Relaxed crystal structures

LaTiN2 (P4/nmm), relaxed in r2SCAN:
{"group": "P4/nmm", "origin": 2, "cell": {"a": 3.839, "c": 7.793}, "sites": [["La", "2c", 0.25, 0.25, 0.8472], ["Ti", "2c", 0.25, 0.25, 0.414], ["N", "2b", 0.75, 0.25, 0.5], ["N", "2c", 0.25, 0.25, 0.1702]]}

LaScN2 (P4/nmm), relaxed in r2SCAN:
{"group": "P4/nmm", "origin": 2, "cell": {"a": 4.026, "c": 7.721}, "sites": [["La", "2c", 0.25, 0.25, 0.8378], ["Sc", "2c", 0.25, 0.25, 0.4154], ["N", "2b", 0.75, 0.25, 0.5], ["N", "2c", 0.25, 0.25, 0.1348]]}

TiVN2 (I41/amd), relaxed in r2SCAN:
{"group": "I4_1/amd", "origin": 1, "cell": {"a": 4.206, "c": 8.398}, "sites": [["Ti", "4a", 0, 0, 0], ["V", "4b", 0, 0, 0.5], ["N", "8e", 0, 0, 0.2486]]}

Ti4V3N8 (R-3m), relaxed in r2SCAN:
{"group": "R-3m", "cell": {"a": 5.905, "c": 14.264}, "sites": [["V", "9e", 0.5, 0, 0], ["Ti", "3b", 0, 0, 0.5], ["Ti", "9d", 0.5, 0, 0.5], ["N", "6c", 0, 0, 0.2494], ["N", "18h", 0.1702, 0.8298, 0.085]]}

TiVN2 (P2/c), relaxed in r2SCAN:
{"group": "P2/c", "cell": {"a": 9.795, "b": 2.986, "c": 5.147, "beta": 100.74}, "sites": [["Ti", "4g", 0.1289, 0.2456, 0.1238], ["V", "4g", 0.3776, 0.283, 0.8858], ["N", "2e", 0, 0.7476, 0.25], ["N", "2f", 0.5, 0.2366, 0.25], ["N", "4g", 0.2518, 0.2385, 0.5069]]}

Ti3V2N5 (P2/c), relaxed in r2SCAN:
{"group": "P2/c", "cell": {"a": 12.541, "b": 2.977, "c": 5.169, "beta": 105.75}, "sites": [["Ti", "2e", 0, 0.2516, 0.25], ["Ti", "4g", 0.2039, 0.2449, 0.0513], ["V", "4g", 0.4022, 0.2842, 0.845], ["N", "2f", 0.5, 0.2237, 0.25], ["N", "4g", 0.3018, 0.2408, 0.4478], ["N", "4g", 0.102, 0.2512, 0.6507]]}

Ti6V6N11 (C2/m), relaxed in r2SCAN:
{"group": "C2/m", "cell": {"a": 5.1, "b": 8.901, "c": 9.729, "beta": 100.25}, "sites": [["V", "4i", 0.3699, 0, 0.1286], ["V", "8j", 0.3679, 0.3371, 0.1158], ["Ti", "4i", 0.1222, 0, 0.374], ["Ti", "8j", 0.1234, 0.3302, 0.3696], ["N", "4g", 0, 0.3366, 0], ["N", "4i", 0.7481, 0, 0.2451], ["N", "8j", 0.7447, 0.3326, 0.2428], ["N", "2d", 0, 0.5, 0.5], ["N", "4h", 0, 0.1671, 0.5]]}

Ti7V6N12 (R-3), relaxed in r2SCAN:
{"group": "R-3", "cell": {"a": 10.645, "c": 7.232}, "sites": [["V", "18f", 0.1705, 0.1206, 0.1589], ["Ti", "3b", 0, 0, 0.5], ["Ti", "18f", 0.1003, 0.351, 0.1615], ["N", "18f", 0.0514, 0.1797, 0.3341], ["N", "18f", 0.3101, 0.0782, 0.0012]]}

Ti7V6N13 (R-3), relaxed in r2SCAN:
{"group": "R-3", "cell": {"a": 10.695, "c": 7.317}, "sites": [["V", "18f", 0.1788, 0.1265, 0.1706], ["Ti", "3b", 0, 0, 0.5], ["Ti", "18f", 0.1015, 0.3524, 0.163], ["N", "3a", 0, 0, 0], ["N", "18f", 0.0515, 0.181, 0.3369], ["N", "18f", 0.3058, 0.0748, -0.0023]]}

TiVN2 (Fd-3m), relaxed in r2SCAN:
{"group": "Fd-3m", "origin": 2, "cell": {"a": 8.41}, "sites": [["Ti", "16c", 0, 0, 0], ["V", "16d", 0.5, 0.5, 0.5], ["N", "32e", 0.2485, 0.2485, 0.2485]]}

TiVN2 (P63/mmc), relaxed in r2SCAN:
{"group": "P6_3/mmc", "cell": {"a": 2.951, "c": 19.57}, "sites": [["Ti", "4f", "1/3", "2/3", 0.0642], ["V", "4e", 0, 0, 0.186], ["N", "2a", 0, 0, 0], ["N", "4f", "2/3", "1/3", 0.1244], ["N", "2c", "1/3", "2/3", 0.25]]}

Ti3V2N5 (P63/mmc), relaxed in r2SCAN:
{"group": "P6_3/mmc", "cell": {"a": 2.96, "c": 24.466}, "sites": [["Ti", "2a", 0, 0, 0], ["Ti", "4f", "2/3", "1/3", 0.1012], ["V", "4f", "1/3", "2/3", 0.1987], ["N", "4f", "1/3", "2/3", 0.0506], ["N", "4e", 0, 0, 0.1495], ["N", "2d", "1/3", "2/3", 0.75]]}

TiVN2 (P4/nmm), relaxed in r2SCAN:
{"group": "P4/nmm", "origin": 2, "cell": {"a": 2.968, "c": 8.411}, "sites": [["V", "2c", 0.25, 0.25, 0.1261], ["Ti", "2c", 0.25, 0.25, 0.633], ["N", "2c", 0.25, 0.25, 0.3767], ["N", "2c", 0.25, 0.25, 0.8773]]}

Ti4V4N7 (I4/mmm), relaxed in r2SCAN:
{"group": "I4/mmm", "cell": {"a": 5.906, "c": 8.36}, "sites": [["V", "8h", 0.2495, 0.2495, 0], ["Ti", "4e", 0, 0, 0.2564], ["Ti", "4d", 0, 0.5, 0.25], ["N", "2b", 0, 0, 0.5], ["N", "4c", 0, 0.5, 0], ["N", "8f", 0.25, 0.25, 0.25]]}

Ti3V2N5 (P63/mmc), relaxed in PBEsol:
{"group": "P6_3/mmc", "cell": {"a": 2.92, "c": 24.284}, "sites": [["Ti", "2a", 0, 0, 0], ["Ti", "4f", "2/3", "1/3", 0.1019], ["V", "4f", "1/3", "2/3", 0.198], ["N", "4f", "1/3", "2/3", 0.051], ["N", "4e", 0, 0, 0.1512], ["N", "2d", "1/3", "2/3", 0.75]]}
